Relaxed surfaces of ZrSb2Zn (Pmmn)

Miller indices refer to the conventional cell with roughly a = 4.0 Å, b = 4.0 Å, c = 11.3 Å. A slab's termination, or an adsorbate's site, needn't be the most stable one. Unless it was free, the lattice is the bulk crystal's, which may come from another functional.

A (001) slab (4 Sb, 2 Zn and 2 Zr atoms), relaxed in r2SCAN:
8
Lattice="3.9688 0 0 0 3.9647 0 0 0 23.7511" pbc="T T F"
Sb 2.977 0.991 7.497
Zn 0.992 2.974 7.671
Zr 2.977 2.974 9.818
Sb 0.992 0.991 10.823
Sb 2.977 2.974 12.928
Zr 0.992 0.991 13.933
Zn 2.977 0.991 16.08
Sb 0.992 2.974 16.254
